Relaxed structures from a DFT study of the Σ9 (110) twist grain boundary in fcc Cu

They can include metastable forms and reference structures, such as a clean host or a free molecule. Learned potentials proposed many of the starting structures, and made any amorphous part.

The cleaved cell (Cu12), relaxed in r2SCAN:
12
Lattice="3.3712 -1.1919 0 0.8428 2.3838 0 0 0 28.1702" pbc="T T F"
Cu 2.108 0.596 7.218
Cu 0.001 0 8.351
Cu 2.108 0.596 9.672
Cu 0.001 0 10.917
Cu 2.108 0.596 12.192
Cu 0.001 0 13.45
Cu 2.108 0.596 14.72
Cu 0.001 0 15.978
Cu 2.108 0.596 17.253
Cu 0.001 0 18.498
Cu 2.108 0.596 19.819
Cu 0.001 0 20.953
